Relaxed surfaces of PbCu2SiS4 (P3221)

Miller indices refer to the conventional cell with roughly a = 6.0 Å, c = 15.0 Å. A slab's termination, or an adsorbate's site, needn't be the most stable one. Unless it was free, the lattice is the bulk crystal's, which may come from another functional.

A (10-10) slab (12 Cu, 6 Pb, 24 S and 6 Si atoms), relaxed in PBEsol:
48
Lattice="5.9912 0 0 0 14.9927 0 0 0 25.5121" pbc="T T F"
S 1.605 9.128 7.366
Pb 4.43 10.165 7.5
S 1.644 5.623 7.742
Cu 5.747 6.619 7.875
S 3.264 12.596 8.383
Si 2.135 7.491 8.62
Cu 1.825 10.948 8.66
S 4.274 7.714 8.934
S 1.14 2.41 9.684
S 5.866 10.82 9.818
Si 4.555 12.536 10.069
S 0.008 14.101 10.094
Pb 0.027 4.943 10.292
Cu 5.356 1.156 10.471
S 1.419 7.647 10.654
Cu 5.404 8.693 10.683
S 4.121 2.719 11.364
Si 2.005 2.447 11.597
S 3.32 12.497 11.84
Cu 1.277 13.586 11.902
Cu 2.061 6.239 12.314
Pb 1.588 10.045 12.603
S 4.275 5.888 12.744
S 4.604 9.257 12.691
S 1.608 0.738 12.821
S 1.279 4.107 12.768
Pb 4.583 14.943 12.909
Cu 5.056 3.756 13.198
Cu 4.273 11.402 13.61
S 0.325 12.491 13.672
Si 5.001 7.549 13.916
S 1.125 7.276 14.148
Cu 2.408 1.303 14.829
S 4.415 2.348 14.858
Cu 2.361 8.839 15.041
Pb 3.022 5.052 15.22
S 3.004 10.887 15.418
Si 1.559 12.451 15.444
S 2.87 14.168 15.695
S 4.136 7.585 15.829
S 1.278 2.281 16.578
Si 5.131 2.505 16.892
Cu 4.82 14.04 16.852
S 0.268 12.392 17.129
Cu 2.751 3.376 17.638
S 4.639 4.372 17.77
Pb 1.435 14.822 18.012
S 4.6 0.867 18.146

A (01-11) slab (36 Cu, 18 Pb, 72 S and 18 Si atoms), relaxed in PBEsol with the first 58 atoms held:
144
Lattice="11.9823 0 0 -2.9956 15.8651 0 0 0 29.1296" pbc="T T F"
Pb 1.598 0.905 11.459
Pb 7.589 0.905 11.459
S 1.32 8.97 11.768
S 7.311 8.97 11.768
Pb -0.2 6.42 12.113
Pb 5.792 6.42 12.113
S 1.32 3.869 12.458
S 7.311 3.869 12.458
Pb 1.598 11.934 12.767
Pb 7.589 11.934 12.767
Cu 5.325 2.807 12.9
Cu 11.316 2.807 12.9
S 0.398 14.666 12.946
S 6.389 14.666 12.946
S -1.394 11.191 13.125
S 4.598 11.191 13.125
Cu -1.544 13.504 13.249
Cu 4.447 13.504 13.249
Cu 2.21 8.404 13.793
Cu 8.201 8.404 13.793
S 0.015 0.964 14.138
S 6.006 0.964 14.138
S 4.273 4.472 14.053
S 10.264 4.472 14.053
Si 2.149 4.538 14.316
Si 8.14 4.538 14.316
S 4.374 8.06 14.345
S 10.365 8.06 14.345
Si 1.693 15.201 14.565
Si 7.685 15.201 14.565
S 1.378 6.476 14.784
S 7.369 6.476 14.784
Si -0.847 9.998 14.813
Si 5.144 9.998 14.813
S 3.011 13.572 14.992
S 9.002 13.572 14.992
S 1.278 10.064 15.076
S 7.269 10.064 15.076
Cu -0.785 6.132 15.336
Cu 5.206 6.132 15.336
Cu 1.451 1.032 15.881
Cu 7.442 1.032 15.881
S 1.602 3.346 16.005
S 7.593 3.346 16.005
Cu 2.33 11.729 16.23
Cu 8.321 11.729 16.23
S 0.398 15.735 16.184
S 6.389 15.735 16.184
Pb 4.593 2.602 16.363
Pb 10.584 2.602 16.363
S -1.675 10.667 16.672
S 4.316 10.667 16.672
Pb 2.796 8.116 17.016
Pb 8.787 8.116 17.016
S 4.316 5.566 17.361
S 10.307 5.566 17.361
Pb -1.398 13.631 17.67
Pb 4.593 13.631 17.67
Pb 2.766 4.467 7.468
S 4.146 2.107 7.559
S 10.152 2.098 7.555
Pb -1.5 10.45 7.979
Pb 4.538 10.483 7.987
S 9.352 13.047 7.967
S 3.36 13.051 7.969
S 1.665 9.576 8.141
S 7.638 9.581 8.149
Cu 2.378 1.159 8.746
Cu 8.395 1.235 8.745
Cu 1.851 11.706 8.833
Cu 7.843 11.709 8.841
S 7.169 3.027 8.949
S 1.13 2.939 9.042
S 0.096 14.999 9.066
S 6.065 15.04 9.067
Si 5.117 2.774 9.33
Si 10.918 2.823 9.296
S 7.433 6.417 9.32
S 1.38 6.445 9.357
Cu -0.817 6.623 9.389
Cu 5.268 6.656 9.409
Si -1.369 13.552 9.594
Si 4.626 13.579 9.592
S 4.231 4.733 9.763
Si 2.106 8.401 9.841
Si 8.077 8.368 9.836
S 4.252 8.487 10.043
S 10.231 8.494 10.035
S -0.076 11.842 9.991
S 5.916 11.863 9.998
S 10.283 4.728 10.051
Cu 2.066 4.503 10.435
Cu 8.081 4.507 10.417
Cu 1.36 15.163 10.935
Cu 7.339 15.186 10.931
S 4.657 1.634 11.08
S 10.702 1.613 11.081
S -2.595 14.098 11.269
S 3.393 14.099 11.273
Cu -0.65 10.021 11.353
Cu 5.35 10.03 11.353
Cu 2.351 4.513 17.775
Cu 8.34 4.506 17.782
S 0.398 0.439 17.859
S 6.394 0.438 17.855
S 1.66 12.904 18.048
S 7.708 12.922 18.05
Cu 1.367 15.246 18.194
Cu 7.339 15.215 18.199
Cu -0.928 10.04 18.696
Cu 5.088 10.037 18.714
S 2.931 2.684 19.124
S 8.922 2.675 19.133
S 7.237 6.039 19.094
S 1.252 6.056 19.083
S 7.288 9.808 19.076
Si -0.895 6.136 19.289
Si 5.083 6.169 19.293
S 1.236 9.804 19.361
Si 1.627 0.981 19.53
Si 7.629 0.96 19.538
Cu 2.271 7.882 19.721
Cu 8.163 7.911 19.742
S 4.435 8.12 19.804
S 10.36 8.094 19.769
Si 7.921 11.711 19.835
Si 2.12 11.763 19.799
S -1.869 11.594 20.096
S 0.093 15.399 20.06
S 6.066 15.359 20.064
S 4.171 11.509 20.185
Cu 4.856 2.839 20.292
Cu 10.841 2.832 20.296
Cu 5.398 13.3 20.385
Cu -0.619 13.374 20.381
S 4.644 4.961 20.984
S 10.651 4.962 20.992
Pb 1.547 4.072 21.138
Pb 7.499 4.07 21.141
S 0.377 1.5 21.163
S 6.354 1.482 21.154
S 1.147 12.425 21.57
S 7.153 12.434 21.576
Pb -0.226 10.061 21.661

A (0001) slab (12 Cu, 6 Pb, 24 S and 6 Si atoms), relaxed in PBEsol with the first 18 atoms held:
48
Lattice="5.9912 0 0 0 10.377 0 0 0 29.4127" pbc="T T F"
Pb 4.593 2.421 12.208
Pb 1.598 7.61 12.208
S 1.602 2.516 13.027
S 4.598 7.705 13.027
Cu 2.33 0.438 13.534
Cu 5.325 5.627 13.534
S 4.316 0.508 14.682
Si 2.149 3.722 14.706
S 4.273 3.992 14.73
S 1.32 5.697 14.682
Si 5.144 8.91 14.706
S 1.278 9.18 14.73
Cu 5.206 2.237 15.879
Cu 2.21 7.425 15.879
S 1.378 2.646 16.385
S 4.374 7.834 16.385
Pb 2.796 0 17.205
Pb 5.792 5.188 17.205
Pb 4.589 8.062 7.676
S 2.915 0.005 7.928
S 5.835 5.318 7.885
Cu 4.208 1.43 9.044
Cu 1.155 6.593 9.164
Si 1.658 0.034 9.634
Si 4.668 5.068 9.618
S 0.329 1.676 9.698
S 3.332 3.41 9.693
S 3.314 6.802 9.719
S 0.334 8.652 9.731
Cu 1.36 3.362 10.835
Cu 4.355 8.538 10.883
S 5.99 5.09 11.324
S 2.929 10.211 11.36
S 4.387 2.52 18.064
S 1.392 7.667 18.052
Cu 2.207 2.839 18.541
Cu 5.23 8.098 18.576
S 4.278 6.303 19.612
S 1.341 4.636 19.682
S 1.231 1.123 19.795
Si 5.048 1.394 19.758
Si 2.195 6.703 19.822
S 4.291 9.797 19.757
Cu 5.174 4.421 20.352
Cu 2.139 9.513 20.365
S 4.595 2.594 21.495
S 1.537 7.708 21.491
Pb 1.816 2.948 21.732

A (10-12) slab (18 Cu, 9 Pb, 36 S and 9 Si atoms), relaxed in PBEsol:
72
Lattice="5.9912 0 0 0 18.2335 0 0 0 27.2451" pbc="T T F"
S 4.212 14.641 7.529
S 4.646 0.032 7.695
S 0.007 6.43 7.83
S 3.244 8.517 7.932
Cu 2.729 0.659 8.414
Cu 5.294 4.592 8.586
Cu 1.865 6.999 8.896
S 1.182 13.727 8.902
Pb 1.886 10.958 8.999
S 4.608 11.467 9.032
Si 4.646 7.539 9.12
Si 5.043 13.561 9.092
Pb 2.871 16.084 9.289
Si 5.133 0.937 9.52
S 4.339 2.974 9.522
S 1.256 1.086 9.891
Pb 1.593 3.941 10.082
S 5.964 8.639 10.42
S 3.424 6.342 10.534
Cu 2.086 13.68 10.994
S 4.281 14.243 11.022
Cu 5.208 10.757 11.076
S 4.381 0.002 11.297
Cu 4.47 4.409 11.352
Cu 1.479 7.246 11.407
S 1.231 11.68 11.704
Cu 2.384 0.906 11.877
Cu 5.089 16.185 11.964
S 1.276 15.568 12.101
S 0.34 5.391 12.25
S 2.967 3.094 12.544
Pb 4.658 7.933 13.027
S 4.196 10.771 13.138
S 1.569 8.506 13.384
Si 2.07 10.596 13.351
Si 1.647 4.367 13.623
Pb 5.736 13.484 13.623
S 1.569 0.229 13.861
Si 2.07 16.373 13.894
S 4.196 16.197 14.107
Pb 4.658 0.802 14.218
S 2.967 5.641 14.701
S 0.34 3.344 14.995
S 1.276 11.4 15.144
Cu 5.089 10.784 15.281
Cu 2.384 7.829 15.368
S 1.231 15.288 15.541
Cu 1.479 1.489 15.838
Cu 4.47 4.326 15.893
S 4.381 8.733 15.949
S 4.281 12.725 16.223
Cu 5.208 16.212 16.169
Cu 2.086 13.289 16.251
S 3.424 2.393 16.711
S 5.964 0.096 16.825
Pb 1.593 4.794 17.163
S 1.256 7.649 17.354
S 4.339 5.761 17.723
Si 5.133 7.798 17.726
Pb 2.871 10.885 17.956
Si 4.646 1.196 18.125
Si 5.043 13.407 18.154
S 4.608 15.502 18.213
Pb 1.886 16.01 18.246
Cu 1.865 1.736 18.349
S 1.182 13.241 18.343
Cu 5.294 4.143 18.66
Cu 2.729 8.076 18.831
S 3.244 0.218 19.313
S 0.007 2.305 19.415
S 4.646 8.703 19.55
S 4.212 12.328 19.716

A (01-12) slab (18 Cu, 9 Pb, 36 S and 9 Si atoms), relaxed in PBEsol:
72
Lattice="5.9912 0 0 0 18.2335 0 0 0 26.7002" pbc="T T F"
S 1.047 2.969 7.272
S 4.245 5.195 7.396
S 0.572 15.015 7.506
S 1.585 8.823 7.864
S 2.879 17.671 8.115
Si 5.266 3.585 8.164
Cu 0.111 10.302 8.196
Cu 2.389 4.444 8.28
Pb 1.794 12.601 8.461
S 4.736 11.894 8.741
Cu 4.942 14.187 8.723
Si 1.685 16.131 8.931
Pb 5.792 7.253 9.158
S 4.365 2.145 9.408
Pb 1.518 1.363 9.651
S 3.102 14.73 9.859
Cu 4.311 17.911 9.852
Cu 2.029 9.369 9.995
S 1.241 4.831 10.16
S 0.328 16.978 10.395
Cu 5.337 3.729 10.681
S 4.24 9.274 10.808
Si 5.113 11.221 10.766
S 1.245 11.293 11.067
S 4.18 5.681 11.543
Cu 2.277 13.289 11.453
Si 2.069 5.91 11.843
S 1.319 7.911 11.77
S 3.311 18.205 11.897
Cu 5.112 7.66 12.256
S 4.263 12.428 12.298
S 5.925 2.377 12.544
Pb 4.587 15.551 12.538
Cu 1.366 17.154 12.452
S 1.521 14.863 12.932
Si 4.594 0.898 13.35
Pb 2.759 10.015 13.35
S 1.521 5.167 13.768
Cu 1.366 2.876 14.248
Pb 4.587 4.479 14.162
S 5.925 17.653 14.156
S 4.263 7.602 14.403
Cu 5.112 12.37 14.445
S 3.311 1.825 14.804
S 1.319 12.119 14.93
Si 2.069 14.12 14.857
Cu 2.277 6.741 15.247
S 4.18 14.349 15.157
S 1.245 8.737 15.633
Si 5.113 8.809 15.935
S 4.24 10.756 15.892
Cu 5.337 16.301 16.019
S 0.328 3.052 16.306
S 1.241 15.199 16.54
Cu 2.029 10.661 16.705
Cu 4.311 2.119 16.848
S 3.102 5.3 16.841
Pb 1.518 0.433 17.05
S 4.365 17.885 17.292
Pb 5.792 12.777 17.542
Si 1.685 3.899 17.77
Cu 4.942 5.843 17.977
S 4.736 8.136 17.96
Pb 1.794 7.429 18.24
Cu 2.389 15.586 18.42
Cu 0.111 9.728 18.505
Si 5.266 16.445 18.536
S 2.879 2.359 18.586
S 1.585 11.206 18.837
S 0.572 5.015 19.194
S 4.245 14.835 19.305
S 1.047 17.061 19.428
